Relaxed structures: amorphous SiO2/HfO2 with an oxide layer of 50% Pr and 50% V

Each slab has the added oxide between SiO2 below and HfO2 above. Learned potentials melted, quenched and relaxed it. DFT then relaxed only its middle, for up to 12 steps.

A slab (Hf24O112Pr4Si24V4), relaxed in r2SCAN:
168
Lattice="10.5 0 0 0 10.5 0 0 0 30" pbc="T T F"
O 4.976 3.59 5.405
O 7.311 4.863 5.456
O 5.118 6.359 5.465
O 6.064 8.851 5.517
O 5.819 0.955 5.606
O 8.28 0.032 5.737
O 8.697 2.614 5.711
O 0.345 1.408 5.783
O 3.318 1.573 5.883
Si 5.746 4.946 5.921
O 3.46 8.271 6.12
Si 6.719 10.214 6.141
Si 4.845 2.131 6.157
O 9.864 5.05 6.214
Si 5.002 7.804 6.194
Si 9.296 1.217 6.287
Si 8.514 4.124 6.268
Si 1.825 1.175 6.461
O 1.703 10.051 6.466
O 1.164 7.209 6.672
Si 2.095 8.552 6.947
Si 0.31 5.913 7.246
O 5.679 4.941 7.554
O 1.847 2.175 7.749
O 5.481 2.404 7.667
O 7.958 3.794 7.765
O 5.318 7.782 7.794
O 6.62 9.999 7.779
O 9.252 0.925 7.916
O 1.253 4.799 7.978
Si 6.4 3.652 8.238
O 9.771 6.56 8.271
O 2.117 8.838 8.545
Si 1.799 3.466 8.727
Si 5.643 9.071 8.728
O 8.858 8.914 8.945
O 4.357 10.012 9.046
Si 8.974 0.065 9.276
O 3.155 4.064 9.367
Si 9.742 7.567 9.53
Si 2.869 9.793 9.58
O 2.275 0.755 9.764
O 6.26 3.747 9.83
O 0.808 2.861 9.896
O 0.82 7.67 9.964
O 10.248 0.357 10.248
O 7.714 0.603 10.176
O 6.107 8.469 10.168
Si 0.989 1.368 10.503
Si 3.117 4.939 10.747
O 3.642 6.49 10.774
O 9.55 6.694 11.015
O 2.811 9.126 11.011
O 1.499 5.168 11.087
Si 0.729 6.628 11.23
Si 5.729 3.558 11.349
O 4.169 4.021 11.602
Si 7.099 0.835 11.676
O 5.935 1.967 11.665
Si 3.172 7.751 11.742
Si 6.003 8.438 11.809
O 1.358 1.432 12.075
O 6.558 9.91 12.231
O 6.638 4.488 12.308
O 6.804 7.162 12.393
O 1.71 7.306 12.375
O 4.525 8.236 12.489
O 8.229 1.387 12.73
Si 6.446 5.804 13.257
V 1.425 1.104 13.796
O 4.894 5.792 13.781
O 10.293 0.463 14.115
Si 8.77 1.008 14.199
O 2.506 10.49 14.377
O 1.751 2.531 14.567
O 7.328 5.729 14.594
O 7.75 10.367 14.788
O 0.041 6.254 14.873
O 2.702 7.479 14.851
O 8.883 2.277 15.281
Hf 4.341 6.008 15.631
V 1.456 6.659 15.642
O 2.436 5.259 16.104
Pr 8.667 5.848 16.332
O 4.845 7.741 16.376
Pr 3.168 9.432 16.453
V 7.927 9.792 16.457
Pr 3.067 2.9 16.623
O 4.991 4.422 16.678
O 0.806 1.417 16.813
V 9.865 2.26 16.792
O 8.171 8.127 16.75
O 9.128 0.309 16.931
O 4.265 0.976 16.866
O 1.073 7.758 16.924
O 10.274 3.933 16.985
O 6.612 10.149 17.476
O 7.193 5.73 18.355
Pr 5.891 7.829 18.456
Hf 5.418 0.987 18.618
O 9.484 2.199 18.588
O 6.797 2.561 18.585
O 1.84 9.674 18.57
O 4.255 2.763 18.723
O 9.775 6.133 18.68
O 4.417 9.615 18.688
O 1.637 2.681 18.772
O 1.769 6.027 18.815
O 4.485 6.003 18.768
Hf 5.708 4.34 18.884
O 9.87 9.514 18.937
Hf 0.616 7.822 19.023
Hf 0.582 0.744 19.094
Hf 0.602 4.447 19.123
O 7.218 0.553 20.067
Hf 8.162 2.424 20.184
Hf 8.379 6.001 20.179
O 7.434 7.846 20.169
Hf 3.227 6.125 20.298
Hf 3.22 9.572 20.28
Hf 3.067 2.638 20.356
O 7.223 4.271 20.421
O 2.027 7.9 20.442
Hf 8.498 9.523 20.365
O 1.971 0.821 20.527
O 4.523 0.908 20.596
O 9.75 4.26 20.602
O 1.985 4.365 20.636
O 9.754 0.882 20.732
O 4.548 4.306 20.719
O 4.519 7.849 20.738
O 9.868 7.709 20.753
O 3.4 2.565 22.387
O 8.651 2.56 22.387
O 3.402 6.057 22.382
O 8.65 6.062 22.382
O 3.4 9.574 22.379
O 8.648 9.573 22.378
O 0.675 2.563 22.586
O 5.926 2.559 22.576
O 0.672 6.06 22.579
O 5.924 6.056 22.583
O 0.673 9.564 22.576
O 5.922 9.559 22.579
Hf 4.807 0.81 22.868
Hf 10.057 0.813 22.871
Hf 4.807 4.306 22.873
Hf 10.059 4.309 22.874
Hf 4.813 7.808 22.869
Hf 10.06 7.812 22.866
Hf 2.144 2.561 23.973
Hf 7.39 2.557 23.969
Hf 2.145 6.06 23.965
Hf 7.395 6.056 23.968
Hf 2.144 9.564 23.963
Hf 7.395 9.561 23.965
O 3.433 0.813 24.341
O 8.682 0.809 24.343
O 3.435 4.311 24.346
O 8.683 4.311 24.342
O 3.437 7.813 24.335
O 8.687 7.814 24.335
O 0.991 0.81 24.397
O 6.24 0.81 24.394
O 0.994 4.314 24.4
O 6.243 4.305 24.398
O 0.998 7.812 24.388
O 6.248 7.808 24.394

A slab (Hf24O112Pr4Si24V4), relaxed in r2SCAN:
168
Lattice="10.5 0 0 0 10.5 0 0 0 31" pbc="T T F"
O 4.485 0.013 5.311
O 4.401 7.62 5.373
O 4.502 2.638 5.857
Si 3.951 9.093 5.909
O 2.312 8.982 5.951
O 3.802 5.15 6.053
Si 5.057 1.201 6.308
O 6.688 1.162 6.472
O 2.048 3.235 6.685
Si 3.596 3.694 6.701
Si 4.222 6.594 6.654
O 0.42 6.954 7.087
Si 1.615 8.083 7.16
O 10.227 4.294 7.31
O 8.996 0.065 7.359
O 5.656 6.439 7.396
O 4.698 9.013 7.373
O 8.428 6.353 7.586
O 2.917 7.122 7.569
Si 7.608 0.792 7.788
O 4.47 0.941 7.825
Si 0.862 3.185 7.785
Si 9.959 5.845 7.826
O 0.477 1.61 7.968
O 0.916 9.347 7.961
Si 10.395 0.1 8.222
O 4.059 3.789 8.248
Si 6.963 6.134 8.288
Si 5.059 10.08 8.521
O 6.933 4.547 8.579
O 8.03 2.126 8.66
O 6.671 10.283 8.687
O 1.39 3.783 9.212
O 10.29 5.846 9.402
Si 7.217 3.256 9.505
O 7.067 7.036 9.622
O 4.154 9.58 9.73
O 10.152 0.025 9.847
Si 4.317 3.491 9.827
O 5.754 2.751 9.95
Si 0.793 4.891 10.236
O 4.357 5.019 10.5
O 3.324 2.489 10.64
O 9.366 8.191 10.627
O 1.501 8.844 10.725
O 8.069 3.542 10.83
O 1.914 5.857 10.881
Si 7.968 7.402 10.948
Si 3.103 9.187 10.88
Si 10.436 9.357 10.944
Si 3.436 6.018 11.39
O 3.668 7.712 11.417
O 10.477 4.269 11.462
O 8.428 5.996 11.661
Si 8.91 4.463 11.846
O 3.142 10.499 11.794
O 7.009 8.175 11.938
Si 3.368 1.607 12.046
O 10.334 9.753 12.525
O 4.703 1.885 12.841
O 2.054 2.058 12.902
O 3.584 5.787 12.958
O 8.799 4.035 13.39
Pr 5.862 7.051 13.482
O 6.339 4.75 13.597
Pr 1.982 7.413 13.886
Si 10.033 10.052 14.128
O 3.017 9.607 14.296
Si 1.368 2.152 14.355
O 8.418 10.135 14.386
O 0.226 0.99 14.498
O 0.825 3.685 14.493
V 7.773 4.868 14.64
Pr 5.183 2.995 14.717
O 7.785 6.527 14.745
O 5.821 9.241 14.666
O 4.011 7.365 15.048
O 0.185 8.817 14.972
Si 7.042 10.206 15.245
V 4.052 9.028 15.428
O 6.455 1.184 15.543
O 2.492 2.044 15.554
O 0.974 6.188 15.56
Si 0.471 4.623 15.771
O 6.957 4.11 15.951
O 9.387 4.688 15.978
O 3.704 4.465 16.175
O 2.403 8.589 16.645
O 7.242 9.78 16.81
V 3.096 3.139 16.945
Hf 0.397 7.769 16.943
O 4.51 9.987 16.867
O 4.559 2.245 17.036
O 1.247 3.989 17.056
O 5.87 7.066 17.177
O 8.961 7.759 17.173
Hf 6.054 0.868 17.759
Pr 8.094 4.745 17.951
Hf 7.278 8.171 18.13
Hf 2.97 9.774 18.223
O 7.164 2.399 18.324
V 4.879 6.144 18.348
O 0.377 6.23 18.398
O 5.665 4.743 18.555
O 0.631 8.836 18.716
O 1.823 0.794 18.849
O 2.843 3.236 18.76
O 3.207 6.024 18.847
O 9.056 0.657 18.934
O 9.823 3.537 18.975
O 4.451 0.722 19.086
Hf 1.068 4.389 19.179
O 6.621 9.738 19.223
O 8.187 6.859 19.561
O 5.495 7.099 19.704
O 3.489 8.708 19.685
Hf 0.141 0.171 19.827
Hf 8.353 2.3 19.982
Hf 10.278 7.317 20.146
Hf 3.19 1.748 20.242
O 7.572 4.227 20.52
O 0.398 5.412 20.819
Hf 3.359 7.085 20.759
O 6.989 1.331 21.111
O 10.054 1.769 21.05
O 2.017 3.331 21.15
Hf 6.588 5.871 21.058
O 9.997 9.275 21.077
Hf 6.33 9.808 21.235
O 4.586 5.252 21.292
O 1.534 7.616 21.369
O 2.008 0.638 21.55
O 4.576 2.401 21.592
O 7.037 8.014 21.874
O 4.59 10.285 21.953
O 9.627 7.116 22.136
O 4.181 7.557 22.457
Hf 0.816 2.099 22.607
Hf 3.606 3.942 22.558
Hf 6.132 2.001 22.935
Hf 0.42 5.648 22.925
O 6.907 5.704 23.008
Hf 0.301 8.957 22.967
O 6.981 0.007 23.094
O 2.436 5.378 23.239
Hf 3.34 0.287 23.474
O 0.03 3.711 23.52
O 10.488 0.543 23.616
O 2.587 2.215 23.646
Hf 8.202 7.33 23.555
O 5.221 3.839 23.748
O 8.009 2.418 23.812
O 2.054 9.342 23.777
O 0.968 7.253 24.025
Hf 3.059 7.411 24.029
O 9.144 9.009 24.173
O 5.056 1.029 24.298
O 9.265 5.752 24.261
Hf 8.778 0.668 24.732
O 4.176 9.143 24.729
Hf 6.096 9.594 24.711
Hf 5.863 5.552 24.771
Hf 8.902 3.795 24.946
O 6.661 7.622 24.881
O 4.109 6.283 25.273
O 7.248 4.553 25.745
O 9.5 2.139 25.851
O 7.336 10.476 25.902

A slab (Hf24O112Pr4Si24V4), relaxed in r2SCAN:
168
Lattice="10.5 0 0 0 10.5 0 0 0 30" pbc="T T F"
O 0.985 2.749 5.331
O 1.237 5.369 5.458
O 4.037 5.784 5.529
O 2.121 0.061 5.705
O 10.129 0.573 5.706
O 2.299 7.861 5.683
O 9.185 4.072 5.914
Si 1.067 1.28 6.04
Si 0.334 4.105 6.028
O 6.572 4.59 6.017
Si 2.515 6.272 6.006
O 8.583 8.67 6.01
O 7.373 2.01 6.093
O 6.233 7.219 6.077
Si 5.492 5.781 6.343
Si 7.741 3.559 6.545
Si 1.964 9.177 6.58
Si 9.562 9.841 6.619
O 6.373 9.893 6.55
Si 7.108 8.425 6.709
Si 7.122 0.737 7.108
O 0.416 9.106 7.13
O 8.574 0.166 7.635
O 1.441 1.63 7.609
O 0.587 4.054 7.629
O 2.531 6.176 7.623
O 5.068 5.57 7.903
O 2.905 9.26 7.906
O 7.752 3.458 8.2
O 3.155 3.699 8.174
Si 1.657 3.068 8.345
O 7.347 8.009 8.269
O 6.284 1.317 8.365
Si 3.575 5.255 8.458
Si 6.848 2.574 9.266
Si 2.72 9.042 9.473
O 9.389 9.373 9.549
Si 8.181 8.249 9.638
O 1.441 8.018 9.723
O 1.197 2.955 9.895
O 5.566 3.342 9.933
O 3.503 5.601 10.017
O 4.202 8.72 10.057
O 2.194 10.412 10.171
O 9.312 7.181 10.293
Si 10.467 8.387 10.34
O 7.687 2.067 10.58
O 6.962 8.553 10.63
Si 5.419 8.456 11.111
O 3.35 2.447 11.154
Si 1.759 2.711 11.389
Si 4.768 3.171 11.35
Si 3.899 5.954 11.572
O 5.179 6.96 11.623
O 0.331 9.249 11.685
Si 1.562 10.293 11.656
O 1.114 1.303 12.068
Si 7.329 2.059 12.178
O 4.535 4.55 12.154
O 5.703 2.277 12.346
O 5.484 9.626 12.253
O 2.652 6.486 12.366
O 1.356 3.742 12.524
O 2.733 9.73 12.614
O 7.622 0.605 12.871
O 8.011 3.331 12.896
O 9.806 7.211 13.386
Si 6.616 9.923 13.434
Pr 1.037 5.775 13.752
O 3.368 1.448 13.853
O 7.438 8.573 13.892
V 3.73 10.289 13.954
O 7.795 5.778 14.191
Si 8.48 7.298 14.245
O 4.453 8.36 14.173
Si 8.181 4.151 14.344
O 5.566 0.162 14.489
Pr 0.893 2.264 14.55
O 9.769 3.945 14.655
Pr 4.844 2.736 15.2
O 2.567 3.97 15.233
O 2.668 9.995 15.23
O 9.498 0.013 15.444
O 7.169 3.343 15.369
O 2.356 6.935 15.467
V 3.908 7.667 15.574
O 9.052 7.66 15.841
O 4.672 6.239 16.049
O 0.608 5.636 16.511
V 9.613 9.317 16.531
O 1.187 1.604 16.684
Hf 2.911 5.21 16.746
O 8.259 5.296 16.673
O 4.016 1.399 17.001
O 4.057 8.748 16.962
O 0.7 9.315 17.102
Hf 2.416 0.15 17.194
O 4.601 3.984 17.22
V 9.628 5.967 17.244
Pr 7.791 3.26 17.875
O 8.504 9.567 17.89
O 2.303 4.076 18.441
O 9.875 4.556 18.467
O 2.871 6.554 18.495
O 9.507 1.834 18.705
Hf 4.089 2.688 18.661
O 9.257 7.024 18.672
O 6.018 2.012 18.796
O 6.026 6.908 18.794
O 2.285 1.551 18.933
Hf 4.237 8.049 18.856
Hf 0.692 2.926 19.025
O 2.973 9.594 19.086
Hf 7.548 8.313 19.197
O 5.744 9.429 19.297
O 7.589 4.585 19.845
O 4.339 4.395 20.104
Hf 2.456 5.562 20.222
O 0.451 9.785 20.23
Hf 9.411 0.517 20.292
Hf 6.122 0.66 20.31
Hf 5.978 5.584 20.335
Hf 9.601 5.713 20.297
Hf 2.133 0.231 20.454
O 0.748 4.339 20.502
O 7.866 9.75 20.519
O 4.228 1.429 20.704
O 0.765 6.815 20.745
O 0.655 1.774 20.804
O 7.75 1.76 20.849
O 4.14 7.013 20.761
O 7.781 6.987 20.81
O 2.47 0.536 22.435
O 5.979 0.539 22.433
O 9.48 0.539 22.428
O 2.468 5.788 22.437
O 5.978 5.793 22.433
O 9.475 5.792 22.439
O 2.473 3.06 22.635
O 5.976 3.064 22.625
O 9.474 3.066 22.627
O 2.483 8.313 22.632
O 5.982 8.316 22.623
O 9.485 8.314 22.631
Hf 0.722 1.946 22.918
Hf 4.226 1.948 22.92
Hf 7.727 1.948 22.914
Hf 0.732 7.197 22.925
Hf 4.232 7.199 22.919
Hf 7.732 7.199 22.919
Hf 2.474 4.531 24.02
Hf 5.977 4.533 24.014
Hf 9.474 4.532 24.02
Hf 2.483 9.782 24.02
Hf 5.985 9.781 24.015
Hf 9.485 9.784 24.016
O 0.727 0.571 24.39
O 4.229 0.573 24.388
O 7.736 0.573 24.384
O 0.72 3.38 24.447
O 4.228 3.384 24.445
O 7.724 3.382 24.443
O 0.726 5.821 24.397
O 4.224 5.823 24.386
O 7.723 5.825 24.392
O 4.238 8.631 24.447
O 7.732 8.632 24.445
O 0.737 8.629 24.452

A slab (Hf24O112Pr4Si24V4), relaxed in r2SCAN:
168
Lattice="10.5 0 0 0 10.5 0 0 0 30" pbc="T T F"
O 5.09 1.649 5.369
O 2.459 2.173 5.384
O 3.092 10.142 5.351
O 7.808 2.2 5.634
O 2.63 7.328 5.658
Si 3.602 1.123 5.854
O 10.441 2.784 5.949
O 6.095 4.151 5.895
O 2.141 4.635 6.042
O 9.418 0.23 6.112
Si 6.279 2.517 6.085
O 0.182 6.115 6.104
Si 3.26 8.761 6.201
Si 1.507 3.139 6.281
Si 9.194 1.832 6.41
Si 1.749 6.162 6.434
O 4.846 8.746 6.425
O 8.343 5.433 6.541
O 9.32 8.074 6.668
O 6.265 6.781 6.841
Si 6.777 5.261 6.886
Si 9.443 6.507 7.04
O 7.219 9.412 6.964
Si 8.832 9.543 7.065
Si 6.088 8.315 7.331
O 3.617 1.126 7.485
O 6.202 2.205 7.684
O 2.619 8.9 7.679
O 1.699 2.822 7.876
O 8.988 1.961 8.035
O 1.749 6.509 8.042
O 6.53 4.688 8.385
Si 3.077 2.262 8.512
O 4.138 3.494 8.612
O 9.324 9.931 8.563
O 9.465 6.393 8.672
Si 5.746 3.326 8.762
Si 2.61 7.685 8.754
O 5.972 8.357 8.964
O 3.969 6.852 9.067
Si 9.258 0.904 9.233
O 0.207 1.123 9.864
O 2.724 1.791 10.019
O 2.196 8.581 10.039
O 6.093 2.654 10.221
Si 9.774 6.245 10.263
O 5.684 0.032 10.387
O 8.155 1.046 10.371
O 0.276 4.955 10.509
Si 5.959 8.944 10.458
Si 4.182 6.678 10.672
Si 6.644 1.264 10.932
Si 1.385 1.451 10.864
O 0.13 7.485 10.863
O 4.998 5.35 11.064
O 8.493 6.303 11.246
O 4.788 8.075 11.225
O 7.324 8.628 11.232
O 2.634 6.484 11.321
Si 1.619 7.783 11.31
O 1.742 0.211 11.798
O 0.846 2.652 11.859
V 1.283 4.349 11.862
O 2.998 4.08 12.06
Si 7.97 7.523 12.254
O 6.673 1.095 12.527
Si 4.514 4.606 12.451
O 1.746 8.37 12.806
O 5.285 3.421 13.084
O 6.797 6.828 13.138
O 0.822 5.122 13.205
O 8.971 8.305 13.215
Si 1.926 9.976 13.216
O 4.402 5.89 13.506
O 3.321 10.216 13.923
Pr 4.983 1.391 14.035
O 0.751 10.391 14.25
Si 5.691 6.655 14.282
Pr 8.927 10.062 14.673
Pr 2.316 6.471 14.788
O 5.006 7.937 14.948
O 2.737 1.613 15.492
O 3.307 4.413 15.533
O 6.22 5.735 15.504
O 6.183 0.266 15.758
O 1.931 8.319 15.81
O 6.089 2.89 16.01
Hf 1.808 10.17 16.119
O 8.462 1.536 16.186
O 0.577 5.555 16.247
V 2.782 3.033 16.401
O 8.027 8.863 16.352
V 6.91 1.548 16.704
Hf 5.304 4.702 16.899
O 10.456 10.07 16.861
Pr 5.635 8.756 16.996
O 3.438 10.068 17.397
O 1.529 3.078 17.485
O 4.07 6.237 17.492
O 4.067 2.999 17.589
V 0.184 5.674 17.852
Hf 9.163 8.967 17.988
O 10.317 7.391 18.288
O 6.737 1.116 18.412
O 9.515 4.695 18.427
O 6.399 4.72 18.487
O 7.355 8.313 18.768
O 1.477 5.073 18.997
O 1.662 1.069 19.077
O 2.278 8.152 19.169
Hf 2.824 2.851 19.304
Hf 3.238 6.328 19.353
Hf 3.111 10.043 19.365
O 5.008 9.504 19.701
O 9.939 9.732 19.84
O 3.984 4.402 19.95
O 4.098 1.429 19.965
O 4.931 6.783 20.183
Hf 6.06 1.069 20.354
O 9.727 2.681 20.442
Hf 5.976 4.806 20.41
Hf 0.294 1.014 20.534
Hf 0.625 7.952 20.51
Hf 6.408 8.151 20.489
Hf 0.1 4.495 20.59
O 9.957 6.365 20.71
O 6.701 2.906 20.881
O 1.706 2.998 20.965
O 7.201 6.318 21.041
O 1.789 9.891 21.039
O 2.009 6.469 21.056
O 7.16 10.009 21.052
O 5.88 1.15 22.647
O 0.631 1.155 22.635
O 5.876 4.644 22.649
O 0.626 4.65 22.636
O 5.877 8.141 22.648
O 0.628 8.152 22.637
O 3.16 1.149 22.831
O 8.409 1.147 22.841
O 8.403 4.645 22.849
O 3.156 4.654 22.833
O 8.406 8.147 22.844
O 3.158 8.152 22.833
Hf 2.042 2.901 23.114
Hf 7.292 2.895 23.136
Hf 2.042 6.402 23.117
Hf 7.292 6.396 23.135
Hf 2.043 9.902 23.117
Hf 7.295 9.897 23.131
Hf 4.626 1.148 24.228
Hf 9.884 1.148 24.226
Hf 4.625 4.649 24.229
Hf 9.883 4.646 24.227
Hf 4.625 8.148 24.229
Hf 9.882 8.148 24.227
O 0.679 2.901 24.593
O 3.479 2.9 24.644
O 5.922 2.895 24.608
O 0.678 6.399 24.594
O 3.479 6.402 24.648
O 5.922 6.393 24.608
O 0.677 9.903 24.592
O 5.921 9.897 24.598
O 8.736 2.895 24.661
O 8.737 6.399 24.657
O 3.478 9.9 24.651
O 8.736 9.899 24.657

A slab (Hf24O112Pr4Si24V4), relaxed in r2SCAN:
168
Lattice="10.5 0 0 0 10.5 0 0 0 30" pbc="T T F"
O 4.387 8.602 5.288
O 2.157 7.042 5.428
O 7.006 9.18 5.453
O 1.742 9.541 5.506
O 4.971 0.527 5.698
O 9.665 8.575 5.715
Si 2.89 8.423 5.863
Si 5.517 9.542 6.005
O 5.868 2.868 6.142
O 10.315 5.756 6.108
O 10.125 0.453 6.236
O 2.182 4.626 6.167
O 7.888 6.806 6.211
O 8.047 4.34 6.312
Si 8.16 8.385 6.287
Si 0.329 9.527 6.325
Si 1.388 6 6.405
O 3.144 2.26 6.451
Si 4.702 1.822 6.609
O 0.4 2.81 6.626
Si 8.85 5.644 6.776
Si 1.938 3.24 6.93
Si 7.188 3.207 7.034
Si 9.874 1.693 7.207
O 8.286 2.009 7.19
O 3.113 8.473 7.48
O 5.635 9.435 7.618
O 1.496 6.551 7.937
O 8.072 8.752 7.881
O 0.643 9.047 7.863
O 4.987 1.571 8.202
O 8.966 5.626 8.4
Si 1.843 8.073 8.404
O 1.97 3.516 8.515
O 6.578 3.609 8.504
O 10.328 1.296 8.692
Si 6.776 9.222 8.745
Si 5.398 2.748 9.289
O 6.781 7.583 9.383
Si 8.075 6.541 9.546
O 4.113 3.582 9.844
O 2.368 8.203 9.927
Si 2.489 3.662 9.994
O 6.82 10.212 9.974
O 1.782 0.118 10.06
Si 0.648 1.262 10.133
O 9.234 7.241 10.509
O 4.29 10.118 10.523
O 5.831 1.942 10.62
O 1.548 2.528 10.692
O 2.114 5.062 10.696
O 7.732 5.417 10.724
Si 2.781 9.563 10.741
Si 5.668 0.368 10.933
O 10.105 0.921 11.299
Si 8.889 6.122 11.696
O 10.206 5.181 11.947
Si 1.291 5.411 12.042
O 2.64 9.27 12.344
O 0.089 9.017 12.35
O 5.848 0.18 12.525
O 1.642 6.893 12.525
O 8.309 10.125 12.601
Si 9.89 10.467 12.6
O 8.253 6.644 13.047
Si 1.412 8.403 13.011
O 1.961 4.44 13.188
Si 7.127 0.162 13.538
O 4.595 5.607 13.766
O 10.373 0.594 13.983
O 7.523 1.645 14.122
Pr 6.438 7.23 14.097
V 3.376 4.568 14.205
O 3.897 2.857 14.466
O 1.353 8.43 14.634
O 6.83 9.561 14.691
V 8.549 2.35 15.427
O 10.208 2.858 15.473
O 10.33 6.361 15.601
O 2.801 5.003 15.694
Si 0.491 7.78 15.909
O 7.739 3.671 16.048
O 7.174 6.667 16.07
Pr 0.594 0.568 16.16
V 4.012 2.584 16.199
O 9.937 8.955 16.349
O 4.834 1.106 16.548
O 8.635 1.073 16.526
O 2.751 9.938 16.494
O 5.06 3.724 16.738
Pr 0.7 4.627 16.695
Pr 7.596 9.452 16.93
O 2.404 2.466 16.958
O 5.229 8.926 17
O 1.558 7.482 17.138
Hf 6.741 5.114 17.253
V 4.084 10.083 17.403
O 5.198 6.139 17.848
O 0.738 0.731 18.636
O 6.651 0.433 18.705
O 8.001 5.721 18.718
O 6.782 3.537 18.832
O 0.514 3.558 18.831
O 3.781 0.815 18.86
O 3.597 8.866 18.911
Hf 1.769 7.668 19.106
O 7.208 8.313 19.097
Hf 1.996 2.216 19.209
O 3.809 3.314 19.187
O 10.466 8.709 19.152
Hf 5.524 2.044 19.347
Hf 5.187 7.434 19.272
O 0.383 6.188 19.401
Hf 9.024 7.291 19.652
O 3.222 6.396 19.777
Hf 0.152 10.286 20.441
O 8.87 0.583 20.459
Hf 7.313 4.625 20.513
O 5.656 5.919 20.544
Hf 7.185 10.024 20.514
Hf 0.031 4.538 20.575
Hf 3.902 4.708 20.612
Hf 3.653 10.133 20.657
O 1.991 0.923 20.828
O 5.438 0.77 20.917
O 1.946 8.777 20.941
O 8.935 3.4 20.998
O 1.948 3.717 20.983
O 8.924 5.914 21.049
O 5.307 8.713 20.986
O 5.552 3.41 21.059
O 8.817 8.648 21.11
O 0.184 4.62 22.695
O 3.684 4.621 22.696
O 7.186 4.618 22.695
O 0.192 9.872 22.691
O 3.691 9.867 22.691
O 7.185 9.87 22.694
O 0.185 2.095 22.889
O 3.687 2.093 22.882
O 7.182 2.092 22.887
O 0.181 7.344 22.89
O 3.685 7.342 22.892
O 7.189 7.34 22.884
Hf 1.936 3.21 23.175
Hf 5.434 3.212 23.177
Hf 8.933 3.21 23.177
Hf 1.934 8.458 23.174
Hf 5.438 8.458 23.176
Hf 8.934 8.46 23.174
Hf 0.186 0.623 24.275
Hf 3.687 0.622 24.273
Hf 7.184 0.625 24.277
Hf 0.18 5.872 24.28
Hf 3.682 5.872 24.282
Hf 7.185 5.874 24.279
O 1.939 9.827 24.646
O 5.438 9.829 24.648
O 8.939 9.833 24.643
O 1.939 1.768 24.698
O 5.433 1.773 24.705
O 8.933 1.773 24.704
O 1.932 4.576 24.651
O 5.432 4.58 24.652
O 8.933 4.58 24.65
O 1.929 7.019 24.704
O 5.438 7.021 24.703
O 8.931 7.024 24.71
